Relaxed structures: amorphous As23Si19Ge18Se40

A learned potential made each cell by melting and quenching, and DFT then relaxed it at 0 K.

A cell of the glass, with its volume free (As22Ge18Se39Si19), relaxed in r2SCAN+rVV10:
98
Lattice="13.8881 0 0 0 13.8881 0 0 0 13.8881" pbc="T T T"
Se 0.389 6.842 0.007
Se 9.046 7.411 0.125
Se 5.659 12.949 0.181
As 4.928 9.14 0.824
Ge 3.923 11.439 0.805
Se 11.628 12.754 0.852
Se 1.683 3.393 1.023
Se 5.413 2.473 1.259
Si 3.871 4.076 1.287
Se 8.652 10.841 1.432
Se 11.774 9.218 2.038
Se 0.835 10.832 2.11
As 1.222 6.86 2.263
Ge 6.486 4.497 2.429
Ge 6.735 9.775 2.376
Se 13.26 1.54 2.47
Si 12.449 11.377 2.464
Se 9.904 4.542 2.792
Si 13.852 8.789 2.927
Ge 2.83 12.302 3.012
As 9.43 0.929 3.072
Se 4.184 5.299 3.134
Se 7.337 7.529 3.187
As 13.188 5.635 3.296
Si 11.652 0.745 3.907
Ge 9.922 6.732 3.875
Ge 13.642 3.26 4.146
Si 9.015 2.995 4.227
Ge 5.997 10.934 4.416
Se 3.683 10.561 4.603
As 12.141 12.372 4.63
Se 6.429 13.264 4.555
As 6.724 3.25 4.675
Se 3.757 1.498 4.92
Si 8.703 13.535 4.9
As 9.865 11.469 5.111
Se 13.792 8.885 5.191
Si 13.838 6.579 5.357
Si 7.028 7.719 5.462
Ge 1.47 2.149 5.6
Ge 1.936 13.593 5.572
As 12.214 2.045 5.813
Se 2.044 6.007 6.038
Se 8.797 6.405 6.244
As 10.098 3.111 6.312
Se 5.33 6.538 6.305
Se 7.025 9.834 6.258
Si 6.926 4.848 6.383
As 9.058 0.977 6.93
Se 12.503 5.74 6.981
Ge 4.902 1.36 7.226
Ge 9.683 11.814 7.618
Ge 0.795 5.106 7.837
As 3.264 13.482 7.815
Se 1.302 2.773 7.922
As 11.042 13.823 8.115
Se 1.608 10.097 8.219
Se 10.525 9.638 8.294
Se 7.46 12.248 8.311
Ge 3.954 11.03 8.388
Ge 4.238 3.476 8.509
Se 6.905 4.045 8.456
Ge 7.128 0.957 8.578
Se 11.971 3.488 9.359
Se 6.985 8.867 9.437
Se 0.001 12.89 9.682
As 9.74 2.857 9.932
Si 0.978 6.049 10.041
Si 9.199 8.969 10.005
Si 3.298 0.224 10.091
Se 13.304 7.708 10.101
Si 1.361 8.974 10.141
As 10.024 0.418 10.344
Se 2.898 7.244 10.325
Se 9.824 6.788 10.363
Se 4.63 1.996 10.548
As 3.995 11.965 10.876
As 1.147 0.759 10.955
As 12.973 11.337 11.247
As 1.242 4.073 11.318
As 6.212 7.63 11.332
Ge 12.809 3.264 11.568
Se 9.717 10.413 11.753
Ge 6.334 12.214 11.853
Ge 11.753 0.969 12.016
Si 8.281 6.551 12.028
Si 9.739 3.452 12.282
As 0.899 9.987 12.25
Se 7.662 4.413 12.55
As 6.237 9.669 12.726
Si 2.514 11.671 12.697
Se 11.487 4.79 12.871
Si 13.043 13.019 12.937
As 1.412 13.747 13.232
Se 3.975 5.484 13.306
Si 1.749 5.076 13.37
Se 9.905 1.55 13.508
Si 8.484 9.544 13.464

A cell of the glass, with its volume free (As24Ge18Se41Si19), relaxed in r2SCAN+rVV10:
102
Lattice="14.0597 0 0 0 14.0597 0 0 0 14.0597" pbc="T T T"
Si 0.486 3.985 0.374
Si 10.433 9.555 0.543
Se 3.25 13.184 0.699
Se 7.647 13.102 0.897
Si 6.247 3.511 1.034
Ge 9.124 0.865 1.217
Se 0.91 10.429 1.382
Se 1.245 2.08 1.471
Se 8.422 9.34 1.662
As 13.099 5.268 1.761
Si 2.925 9.426 1.781
Ge 4.525 0.758 1.952
Se 8.273 3.01 1.974
Se 11.753 3.187 1.999
Se 11.854 8.957 2.206
Se 4.799 4.399 2.571
As 4.641 10.846 2.568
Ge 3.205 2.604 3.015
Se 12.852 13.718 2.984
Se 9.765 6.027 3.136
Si 9.859 8.303 3.113
Ge 10.539 0.187 3.157
As 7.263 12.366 3.213
As 0.864 5.575 3.315
As 3.015 7.861 3.549
As 6.41 0.608 3.619
As 5.357 8.675 3.63
As 2.88 11.937 3.981
As 9.596 12.144 3.988
Ge 1.695 3.526 4.882
Ge 2.102 9.718 4.925
As 9.991 1.634 5.105
Si 13.28 0.197 5.206
Se 13.816 9.242 5.176
Ge 0.003 6.861 5.252
Si 10.119 6.419 5.365
Se 9.641 8.701 5.361
As 12.293 2.381 5.49
As 3.463 5.368 5.508
Se 5.067 0.731 5.594
Se 1.364 0.234 5.662
As 6.727 5.854 5.657
As 6.555 11.353 5.846
Si 5.432 9.282 5.926
Ge 4.364 12.518 5.89
Si 9.995 13.434 5.948
Se 12.117 6.009 6.391
Se 8.815 5.049 6.627
As 12.139 12.606 6.554
As 1.616 6.031 7.001
Ge 3.331 9.699 7.016
As 5.111 4.613 7.204
As 6.758 7.798 7.187
Si 12.314 2.208 7.872
As 3.172 11.968 7.983
Ge 8.688 13.432 7.983
Si 2.755 7.733 8.152
As 7.189 11.483 8.199
Se 7.526 1.458 8.259
Se 0.378 2.967 8.431
Se 3.38 1.132 8.451
As 4.969 6.724 8.511
Si 12.212 14.005 8.462
Se 10.868 3.491 9.099
Si 5.122 11.772 9.376
Si 1.391 1.196 9.527
Ge 0.444 5.595 9.618
Ge 9.319 1.814 9.83
Se 14.024 13.508 9.829
As 10.309 13.613 9.834
Ge 7.719 9.455 9.911
Se 12.122 10.287 10.085
Se 3.867 4.441 10.178
Se 12.272 6.535 10.209
Se 1.659 8.048 10.221
Se 7.693 5.261 10.305
Se 5.19 9.722 10.448
Ge 4.676 1.755 10.509
Si 13.344 8.405 10.732
Ge 5.476 6.227 11.019
Se 5.334 13.214 11.114
Se 8.509 11.265 11.394
Ge 1.836 4.317 11.469
Se 2.284 1.63 11.671
Si 10.558 10.374 11.83
Se 2.054 11.391 11.873
As 8.222 1.992 12.032
Si 8.244 4.376 12.326
Se 13.286 3.161 12.693
Se 10.2 8.302 12.691
Ge 4.459 11.33 12.71
Se 13.764 8.414 12.97
As 10.244 1.173 13.133
Se 10.283 5.086 13.075
Si 1.507 9.759 13.331
Se 2.278 5.151 13.669
Se 6.617 5.282 13.709
Se 11.239 11.503 13.721
Ge 1.249 0.202 13.788
Si 11.269 3.188 13.842
Se 3.431 8.553 13.769
Se 5.257 1.834 13.979

A cell of the glass, with its volume free (As22Ge18Se39Si19), relaxed in r2SCAN+rVV10:
98
Lattice="13.9278 0 0 0 13.9278 0 0 0 13.9278" pbc="T T T"
Si 5.65 7.421 0.136
Se 7.915 7.516 0.278
Ge 11.634 13.611 0.352
Se 10.413 1.721 0.557
Se 11.206 9.124 0.554
Se 5.034 0.855 0.865
Si 13.42 8.765 1.041
Se 0.064 6.52 1.09
Se 2.809 11.796 1.07
Si 2.889 0.136 1.247
Se 6.859 3.912 1.582
Se 3.193 4.034 2.007
Se 4.503 7.564 2.066
As 8.868 13.108 2.123
Si 5.043 2.697 2.197
Si 11.329 10.413 2.454
As 11.244 12.786 2.61
As 13.509 3.186 2.744
Si 13.106 5.545 2.982
Se 13.515 9.882 3.034
Se 10.813 5.652 3.103
As 5.988 11.096 3.084
Ge 6.45 8.503 3.305
Se 2.183 0.587 3.393
Si 1.845 2.872 3.437
Si 7.447 3.351 3.714
Se 9.341 2.096 3.756
Si 8.198 11.515 3.789
Se 9.676 9.703 3.877
Se 5.619 2.095 4.348
As 2.124 7.314 4.405
Ge 10.633 3.842 4.703
As 7.694 5.45 4.856
As 12.751 2.68 5.049
As 13.799 6.564 5.026
Se 2.717 11.369 5.073
Si 4.973 10.897 5.182
Ge 3.34 5.539 5.603
Se 5.194 8.643 5.625
As 2.283 3.341 5.746
Se 8.347 12.562 5.863
Si 0.209 4.423 5.987
Ge 5.696 5.218 6.268
As 9.198 4.612 6.611
Ge 2.655 8.415 6.681
Ge 8.482 8.589 6.877
Se 8.008 2.495 7.044
Ge 6.246 12.12 6.984
Se 13.817 12.6 6.982
Se 13.737 8.913 7.235
Si 2.117 12.154 7.162
Se 3.263 0.156 7.414
Ge 5.632 3.114 7.684
Se 10.403 9.928 7.705
Se 2.793 6.208 7.852
Ge 13.454 4.627 8.337
Ge 5.978 6.614 8.322
As 6.944 10.097 8.29
Se 11.39 6.111 8.486
Si 11.888 8.449 8.467
Se 12.169 2.577 8.712
As 13.696 10.905 8.702
Se 8.314 6.988 8.77
As 6.495 0.023 8.988
As 2.228 10.6 9.01
Se 9.976 13.734 9.132
As 5.058 8.764 9.185
Ge 8.377 1.681 9.399
Si 2.83 0.475 9.663
Se 5.633 4.689 9.766
Se 1.755 2.486 9.945
Se 0.384 5.634 10.341
Si 13.528 1.861 10.422
As 8.009 10.56 10.461
As 4.92 1.007 10.643
Si 12.185 6.445 10.727
Se 12.155 8.727 10.721
Ge 2.577 12.258 10.817
Se 13.32 13.538 10.788
Si 6.818 12.543 10.875
Ge 9.424 4.06 10.964
Si 6.378 8.927 11.181
Si 9.986 13.904 11.418
Ge 7.167 5.144 11.743
As 8.159 7.434 11.721
As 4.731 12.802 11.937
Ge 10.598 2.181 12.163
Se 12.927 2.858 12.327
Se 10.905 5.683 12.362
As 7.835 0.037 12.511
As 10.741 12.011 12.649
Se 4.976 9.34 12.915
Se 5.073 5.472 12.993
Ge 1.38 11.638 13.07
Se 0.931 9.273 13.237
Ge 13.85 13.63 13.185
Se 1.741 1.216 13.529
As 8.524 11.919 13.815

A cell of the glass, with its volume free (As24Ge18Se41Si19), relaxed in r2SCAN+rVV10:
102
Lattice="14.0895 0 0 0 14.0895 0 0 0 14.0895" pbc="T T T"
Se 7.43 1.508 0.124
Si 5.148 1.345 0.231
Ge 12.858 3.249 0.178
As 1.086 2.138 0.302
As 9.325 4.886 0.452
Si 4.042 4.487 0.826
Se 4.312 13.469 0.769
Si 7.381 3.663 0.979
Ge 6.443 12.244 1.13
Se 13.736 5.402 1.219
Se 11.766 10.892 1.406
Si 14.042 10.558 1.516
Se 1.136 12.556 1.579
Se 4.876 10.382 1.845
Se 4.256 2.55 1.94
As 10.583 3.605 2.173
Si 8.888 6.316 2.358
Se 3.614 5.988 2.49
Se 6.886 7.471 2.458
Si 11.974 5.48 2.634
Se 10.858 7.528 2.586
Ge 0.954 2.897 2.778
As 12.739 1.473 3.035
As 6.835 3.546 3.313
Se 0.285 9.213 3.313
Si 5.761 5.688 3.411
Se 8.975 0.385 3.458
Ge 7.037 12.977 3.58
Si 1.175 13.068 3.811
Ge 8.997 4.586 3.934
Se 2.437 0.909 3.975
Se 7.882 10.811 4.268
Se 13.179 13.624 4.519
As 13.013 5.113 4.739
Ge 12.706 10.486 4.821
Si 12.522 2.74 5.049
As 2.345 11.511 5.173
As 8.413 7.775 5.439
As 5.711 13.797 5.579
Se 5.5 5.483 5.738
Ge 9.244 0.604 5.783
As 9.177 5.512 6.231
Se 10.592 2.538 6.341
Si 11.486 6.139 6.26
Ge 2.072 1.089 6.405
Se 1.565 4.987 6.423
Ge 11.778 8.613 6.455
As 0.505 10.561 6.518
Ge 8.315 11.405 6.507
Se 4.864 9.022 6.565
As 7.114 1.443 6.653
Si 13.846 1.743 6.747
Si 6.422 7.367 6.661
As 1.21 7.362 6.799
Se 10.238 12.776 6.796
As 3.966 2.394 7.213
As 9.425 9.18 7.167
As 2.627 12.958 7.214
As 6.095 12.195 7.421
Se 13.035 0.086 8.114
Ge 3.339 7.848 8.064
Ge 2.75 4.187 8.327
As 0.498 12.299 8.298
Se 12.2 5.536 8.429
Ge 13.383 3.231 8.653
As 6.848 0.098 8.759
Se 7.122 6.657 8.793
Se 12.714 9.264 8.839
Ge 14.005 7.204 8.937
Ge 4.463 5.803 8.954
Si 4.773 1.313 9.212
Si 8.642 8.319 9.263
Se 2.87 9.566 9.711
Se 7.501 10.191 9.866
Se 1.174 3.583 10.024
Se 10.084 12.594 10.446
Se 5.67 3.05 10.491
Se 9.72 2.086 10.749
Ge 12.057 2.724 10.704
Se 3.337 0.452 10.808
Se 10.001 7.364 10.81
Ge 11.622 9.116 11.106
Se 4.056 6.271 11.276
As 0.524 6.74 11.306
Si 2.565 7.984 11.325
Si 10.706 0.306 11.743
Se 12.952 0.74 11.69
Si 7.096 9.993 12.096
Si 10.6 11.115 12.075
Ge 4.222 2.218 12.211
Se 12.387 4.508 12.18
Se 5.371 11.47 12.299
As 13.212 8.178 12.762
Se 6.236 8.201 13.143
Se 2.391 3.949 13.301
As 0.644 10.129 13.307
Se 8.957 10.247 13.401
As 2.592 8.61 13.608
As 12.093 12.284 13.574
Se 5.926 4.829 13.693
Si 4.668 9.8 13.774
Se 10.289 13.89 13.942

A cell of the glass, with its volume free (As22Ge18Se39Si19), relaxed in r2SCAN+rVV10:
98
Lattice="13.8338 0 0 0 13.8338 0 0 0 13.8338" pbc="T T T"
As 0.858 8.642 0.046
As 4.452 7.348 0.115
Si 2.011 4.848 0.478
Se 0.974 2.837 0.71
Ge 13.627 12.733 0.717
Se 5.905 1.415 0.796
As 4.416 4.956 0.891
Si 3.122 11.449 0.958
Si 8.05 1.606 1.053
Ge 12.987 7.246 1.091
Se 6.615 7.829 1.097
Se 10.946 11.462 1.066
Se 8.576 3.896 1.232
Se 5.39 11.299 1.418
Se 2.347 13.685 1.364
Si 10.475 13.746 1.44
Ge 10.618 6.554 1.824
Se 12.488 0.731 2.014
Ge 2.057 9.532 2.093
Se 0.999 5.996 2.283
Ge 0.11 3.694 2.835
Se 8.851 0.438 2.919
Si 11.9 10.648 3.008
Si 6.085 7.248 3.205
Se 12.103 8.35 3.215
Se 8.45 10.075 3.163
As 4.297 5.712 3.292
As 0.46 11.142 3.308
As 5.856 12.507 3.431
Ge 7.974 4.172 3.534
Ge 11.592 4.71 3.458
Si 1.658 13.233 3.479
As 3.859 2.232 3.61
Se 8.083 6.528 4.084
Ge 5.575 3.874 4.338
Se 5.044 8.749 4.57
Si 10.158 10.651 4.57
As 3.696 12.713 4.624
As 9.949 3.252 4.725
Ge 6.656 10.481 4.704
As 1.71 3.02 4.775
As 0.496 0.819 4.97
Se 12.924 5.763 5.211
Se 1.396 8.251 5.368
Si 4.383 0.999 5.559
Ge 0.886 10.545 5.654
Se 9.795 12.551 5.76
Se 6.624 0.711 5.999
Se 10.334 9.065 6.227
As 9.696 4.87 6.584
As 2.891 11.616 6.623
Se 5.729 4.288 6.745
Si 1.604 13.666 6.924
Si 11.993 4.661 6.99
Se 7.021 10.481 7.088
As 12.815 11.091 7.137
Si 9.257 10.86 7.221
As 3.015 1.67 7.394
Ge 12.958 2.411 7.376
Se 10.858 1.205 7.699
Ge 1.555 8.001 7.7
Ge 6.904 2.387 7.786
Se 2.011 5.579 7.993
Ge 9.371 2.996 8.099
Se 3.819 8.587 8.408
As 13.765 12.998 8.484
Se 12.366 6.103 8.746
Ge 0.045 9.663 8.873
Se 5.029 12.558 9.106
Si 4.214 0.794 9.24
Se 9.238 7.877 9.275
Se 9.992 11.547 9.282
Si 3.303 6.692 9.521
As 1.571 11.45 9.525
Se 13.394 2.669 9.885
As 5.958 2.113 10.031
Ge 1.919 3.561 10.03
Si 12 4.478 10.3
Se 4.927 5.347 10.346
Si 10.447 9.523 10.319
Se 9.83 3.752 10.399
As 12.635 8.685 10.727
Se 2.56 0.968 10.844
Ge 6.327 13.527 11.046
Se 6.022 8.995 11.064
Si 8.117 8.114 11.24
Se 2.027 7.396 11.275
Si 1.013 11.731 11.804
Si 5.638 6.89 11.905
Ge 1.263 5.191 12.005
Se 7.767 6.098 12.205
Se 13.611 13.619 12.279
Se 12.654 5.248 12.353
Se 9.487 9.509 12.408
As 3.317 11.468 12.438
As 4.15 0.045 12.519
As 13.212 10.174 12.638
Se 9.553 0.691 13.346

A cell of the glass, with its volume free (As24Ge18Se41Si19), relaxed in r2SCAN+rVV10:
102
Lattice="14.092 0 0 0 14.092 0 0 0 14.092" pbc="T T T"
As 0.333 2.25 0.024
Se 10.573 2.398 0.117
Se 6.257 6.398 0.216
Ge 8.219 4.911 0.305
As 0.399 10.121 0.321
Ge 5.005 14.007 0.327
Ge 3.844 10.126 0.415
Ge 13.894 12.743 0.455
Si 12.469 8.928 0.948
Se 7.232 13.264 1.283
Se 5.815 9.51 1.65
As 11.83 5.372 1.815
As 9.595 6.4 1.762
Se 10.95 10.304 1.936
Ge 12.853 1.68 2.032
Se 7.121 3.522 2.147
As 2.093 9.508 2.076
Si 5.779 5.46 2.231
Si 6.379 11.542 2.487
Se 3.524 5.191 2.574
As 13.136 7.355 2.614
Se 13.453 13.424 2.659
As 3.983 0.804 2.79
Se 0.14 3.63 3.35
As 4.439 12.561 3.452
Ge 8.578 5.096 3.699
As 2.142 11.486 3.663
Ge 11.714 8.99 3.799
Se 6.651 6.551 3.999
Se 7.554 10.535 4.212
Se 10.296 12.972 4.234
As 5.394 2.181 4.317
Se 11.056 2.299 4.539
As 2.137 0.477 4.559
Ge 3.667 3.879 4.587
Se 13.584 10.298 4.641
Se 3.945 8.382 4.772
Si 1.568 2.709 4.852
As 11.188 6.04 5.414
Si 8.518 12.233 5.395
Ge 12.823 3.723 5.523
Se 7.161 14.057 5.525
Si 3.018 10.304 5.641
As 0.786 6.555 5.666
As 10.271 8.388 5.685
Si 5.116 13.121 5.652
Ge 10.937 0.444 5.944
Ge 9.219 4.592 6.245
Si 14.015 8.724 6.245
As 3.786 0.805 6.415
Si 2.984 7.09 6.39
Se 4.303 5.192 6.61
Se 0.384 2.129 6.697
As 4.654 11.316 7.053
Se 7.83 6.512 7.302
Se 12.45 13.276 7.337
Se 9.015 11.306 7.425
As 11.971 8.801 7.483
As 1.505 9.981 7.492
Si 12.024 6.423 7.578
Se 9.498 0.945 7.788
As 0.151 5.581 7.835
As 3.09 12.997 8.078
Si 10.363 12.984 8.292
As 3.133 8.342 8.4
Ge 2.834 3.676 8.487
Se 10.815 5.25 9.136
Si 9.038 6.705 9.18
Se 5.174 3.125 9.536
Ge 1.395 7.008 9.469
As 4.959 13.305 9.679
Se 9.8 8.78 9.779
Se 2.029 1.543 10.384
Se 6.187 9.744 10.356
Se 10.301 12.341 10.468
Si 4.309 1.274 10.648
Se 2.214 5.082 10.63
Se 13.922 12.245 10.575
Se 12.244 1.493 10.817
Se 0.165 8.469 10.921
As 3.417 11.934 11.039
Se 7.798 6.347 11.089
Si 7.979 8.677 11.183
Ge 4.746 4.992 11.403
Si 12.128 13.375 11.389
Ge 1.618 13.539 11.462
Ge 7.045 11.491 11.942
Se 12.455 4.658 11.96
Se 7.554 1.543 12.24
Ge 9.112 3.526 12.42
Si 5.353 1.661 12.738
Si 12.411 2.533 12.873
Si 1.249 8.311 12.93
Se 3.513 8.349 12.865
Se 8.413 9.747 13.104
Ge 4.726 11.942 13.119
Se 11.592 7.979 13.153
Se 4.219 3.502 13.361
Se 11.71 12.937 13.585
As 1.542 0.175 13.798
Si 12.652 6.03 13.757
Se 0.86 6.349 14.045
